Relaxed point defects in C (Fd-3m)

Each is one defect in a periodic cell, named by the atoms that it adds and removes. Nearby atoms may have rearranged, and its site needn't be the most stable one. Unless it was free, the lattice is the bulk crystal's, which may come from another functional.

Fe in place of one C atom (C279Fe, charge -1, atomic moments summing to 0.8 μB), relaxed in r2SCAN:
280
Lattice="0 -7.1207 10.681 -7.1207 -10.681 0 10.681 0 -7.1207" pbc="T T T"
C 9.329 -1.357 -6.685
C 4.893 -7.558 -5.79
C 6.676 -5.782 -5.786
C 8.454 -4.008 -5.783
C 8.457 -0.445 -5.786
C 3.024 -9.26 -5.698
C 2.207 -10.226 -4.874
C 3.992 -8.434 -4.875
C 5.782 -6.673 -4.898
C 7.564 -4.896 -4.895
C 5.784 -3.115 -4.895
C 9.347 -3.12 -4.894
C 7.567 -1.335 -4.897
C 3.116 -11.131 -3.997
C 1.316 -9.349 -3.985
C 4.893 -9.348 -4
C 6.67 -7.567 -4.008
C 3.116 -7.546 -3.987
C 4.894 -5.781 -4.004
C 6.675 -4.004 -4.005
C 4.894 -2.225 -4.004
C 8.457 -2.225 -4.006
C 6.675 -0.446 -4.004
C 2.225 -12.016 -3.112
C 0.434 -10.234 -3.103
C 4.003 -10.236 -3.114
C 2.22 -8.452 -3.108
C 5.782 -8.457 -3.115
C 0.446 -6.674 -3.115
C 4.002 -6.664 -3.106
C 7.562 -6.678 -3.118
C 2.225 -4.893 -3.113
C 5.784 -4.893 -3.116
C 4.004 -3.113 -3.113
C 7.566 -3.115 -3.116
C 5.785 -1.335 -3.114
C 3.114 -12.91 -2.221
C -2.225 -11.125 -2.225
C 1.332 -11.127 -2.221
C 4.896 -11.124 -2.225
C -0.451 -9.346 -2.218
C 3.113 -9.344 -2.224
C 1.333 -7.563 -2.221
C 4.892 -7.563 -2.225
C -0.442 -5.784 -2.224
C 3.116 -5.779 -2.218
C 6.673 -5.785 -2.227
C 1.337 -4.006 -2.224
C 4.895 -4.004 -2.224
C 8.454 -4.005 -2.227
C 3.113 -2.223 -2.222
C 6.675 -2.225 -2.225
C 2.223 -13.797 -1.336
C 0.443 -12.016 -1.333
C 4.005 -12.01 -1.34
C -1.339 -10.235 -1.331
C 2.223 -10.234 -1.334
C 5.785 -10.234 -1.335
C 0.442 -8.454 -1.332
C 4.003 -8.455 -1.335
C 7.564 -8.456 -1.337
C -3.107 -8.449 -1.34
C -1.331 -6.672 -1.335
C 2.225 -6.674 -1.332
C 5.781 -6.676 -1.338
C 0.447 -4.896 -1.333
C 4.005 -4.893 -1.331
C 7.565 -4.896 -1.338
C 2.225 -3.116 -1.33
C 5.786 -3.115 -1.334
C 4.001 -1.332 -1.331
C 4.895 -12.893 -0.458
C 6.669 -7.565 -0.452
C 8.453 -5.785 -0.45
C 3.114 -14.683 -0.45
C 1.333 -12.906 -0.444
C -4.011 -11.12 -0.439
C -0.447 -11.126 -0.443
C 3.113 -11.123 -0.447
C -2.228 -9.344 -0.443
C 1.333 -9.344 -0.444
C 4.894 -9.344 -0.446
C -0.445 -7.564 -0.443
C 3.115 -7.565 -0.444
C -3.981 -7.536 -0.447
C -2.217 -5.776 -0.445
C 1.336 -5.786 -0.442
C 4.896 -5.786 -0.444
C -0.442 -4.005 -0.443
C 3.118 -4.007 -0.44
C 6.676 -4.006 -0.445
C 1.335 -2.231 -0.439
C 4.897 -2.226 -0.443
C 0.446 -13.797 0.446
C 4.007 -13.773 0.421
C -1.336 -12.016 0.447
C 2.223 -12.013 0.444
C 5.787 -12.01 0.44
Fe -6.577 -10.235 0.444
C -3.121 -10.235 0.447
C 0.443 -10.234 0.446
C 4.003 -10.234 0.443
C -1.337 -8.455 0.446
C 2.224 -8.455 0.446
C 5.783 -8.457 0.443
C -4.875 -8.419 0.421
C -3.102 -6.66 0.441
C 0.445 -6.675 0.447
C 4.006 -6.677 0.446
C 7.557 -6.68 0.433
C -1.331 -4.892 0.446
C 2.227 -4.898 0.449
C 5.79 -4.901 0.446
C 9.346 -4.896 0.44
C 0.447 -3.118 0.45
C 4.02 -3.13 0.451
C 2.247 -1.37 0.471
C 1.337 -14.687 1.334
C -3.98 -12.934 1.339
C -0.445 -12.907 1.335
C 3.114 -12.899 1.329
C -2.226 -11.127 1.337
C 1.333 -11.123 1.334
C 4.894 -11.123 1.332
C -4.012 -9.35 1.33
C -0.446 -9.344 1.336
C 3.115 -9.345 1.334
C 6.673 -9.347 1.333
C -2.226 -7.563 1.335
C 1.335 -7.566 1.336
C 4.896 -7.567 1.335
C 8.439 -7.563 1.315
C -0.445 -5.786 1.338
C 3.117 -5.788 1.337
C 6.677 -5.789 1.333
C 10.238 -5.781 1.326
C 1.337 -4.011 1.34
C 4.905 -4.015 1.336
C -0.443 -2.234 1.342
C -5.68 -11.288 1.5
C 4.021 -15.528 2.175
C -1.331 -13.8 2.226
C 2.225 -13.792 2.223
C -3.106 -12.022 2.232
C 0.444 -12.014 2.224
C 4.004 -12.013 2.222
C -1.336 -10.235 2.226
C 2.224 -10.234 2.224
C 5.783 -10.237 2.223
C -3.121 -8.458 2.222
C 0.445 -8.455 2.226
C 4.005 -8.457 2.225
C 7.561 -8.46 2.221
C -1.336 -6.677 2.226
C 2.226 -6.678 2.227
C 5.788 -6.679 2.225
C 9.33 -6.687 2.203
C 0.446 -4.9 2.229
C 4.01 -4.902 2.228
C 7.569 -4.899 2.226
C 2.231 -3.131 2.237
C -6.66 -12.065 2.275
C -4.875 -10.259 2.261
C 1.337 -16.468 3.115
C -0.443 -14.687 3.114
C 3.116 -14.678 3.108
C -2.22 -12.909 3.118
C 1.333 -12.902 3.112
C 4.894 -12.902 3.111
C -3.981 -11.127 3.143
C -0.446 -11.124 3.115
C 3.114 -11.124 3.113
C 6.67 -11.131 3.115
C 8.438 -9.366 3.119
C -2.225 -9.345 3.116
C 1.335 -9.345 3.115
C 4.895 -9.347 3.114
C -0.445 -7.566 3.116
C 3.117 -7.567 3.115
C 6.677 -7.568 3.114
C -2.228 -5.788 3.116
C 1.337 -5.789 3.118
C 4.899 -5.789 3.115
C -0.445 -4.013 3.121
C 3.12 -4.015 3.12
C -5.789 -12.948 3.157
C -1.332 -15.578 4.004
C 2.208 -15.556 4.014
C -3.112 -13.799 4.007
C 0.437 -13.786 4.005
C 4.003 -13.793 4.001
C -4.891 -12.025 4.019
C -1.334 -12.014 4.008
C 2.224 -12.014 4.003
C 5.782 -12.017 4.003
C -3.103 -10.238 4.019
C 0.445 -10.236 4.005
C 4.005 -10.236 4.004
C 7.556 -10.247 4.004
C -1.335 -8.456 4.005
C 2.226 -8.457 4.004
C 5.786 -8.458 4.004
C 0.446 -6.678 4.006
C 4.009 -6.679 4.005
C 7.57 -6.677 4.003
C -1.337 -4.9 4.006
C 2.228 -4.903 4.01
C 0.447 -3.14 4.029
C -0.441 -16.467 4.893
C -2.221 -14.688 4.894
C 1.318 -14.667 4.891
C -4.001 -12.908 4.9
C -0.448 -12.902 4.893
C 3.114 -12.903 4.894
C -2.218 -11.124 4.903
C 1.336 -11.125 4.894
C 4.894 -11.125 4.895
C -4.005 -9.345 4.897
C -0.444 -9.345 4.895
C 3.116 -9.347 4.894
C 6.674 -9.348 4.896
C -2.227 -7.566 4.894
C 1.337 -7.567 4.895
C 4.898 -7.568 4.894
C -0.446 -5.789 4.896
C 3.119 -5.79 4.896
C 1.336 -4.019 4.908
C -3.11 -15.577 5.781
C 0.441 -15.573 5.788
C -4.892 -13.797 5.785
C -1.335 -13.795 5.785
C 2.222 -13.789 5.787
C -3.111 -12.017 5.789
C 0.445 -12.017 5.783
C 4.004 -12.014 5.785
C -1.331 -10.238 5.787
C 2.226 -10.236 5.784
C 0.446 -8.456 5.784
C 4.007 -8.457 5.784
C -1.336 -6.678 5.783
C 2.228 -6.678 5.785
C 5.791 -6.676 5.781
C 0.446 -4.903 5.79
C -2.215 -16.467 6.667
C -4.001 -14.685 6.67
C -0.445 -14.685 6.676
C -2.223 -12.906 6.677
C 1.335 -12.902 6.676
C -4.004 -11.123 6.674
C -0.441 -11.13 6.672
C 3.115 -11.124 6.676
C -2.225 -9.346 6.672
C 1.336 -9.347 6.673
C -0.446 -7.567 6.673
C 3.119 -7.566 6.672
C 1.337 -5.788 6.675
C -3.1 -17.353 7.551
C -4.89 -15.568 7.552
C -1.333 -15.574 7.565
C -3.113 -13.795 7.564
C -1.333 -12.018 7.565
C -3.114 -10.235 7.564
C 0.446 -10.246 7.557
C -1.337 -8.459 7.559
C 2.225 -8.454 7.564
C 0.445 -6.676 7.564
C -3.979 -16.465 8.428
C -5.79 -14.645 8.414
C -0.442 -9.365 8.437
C -2.22 -14.683 8.454
C -4.003 -12.898 8.451
C -2.224 -11.127 8.454
C 1.335 -7.563 8.45
C -4.874 -17.333 9.31
C -4.892 -13.781 9.335
C -3.114 -12.013 9.343
C -1.337 -10.242 9.344
C 0.434 -8.477 9.326
C -5.678 -16.302 10.07
C -0.535 -7.653 10.149
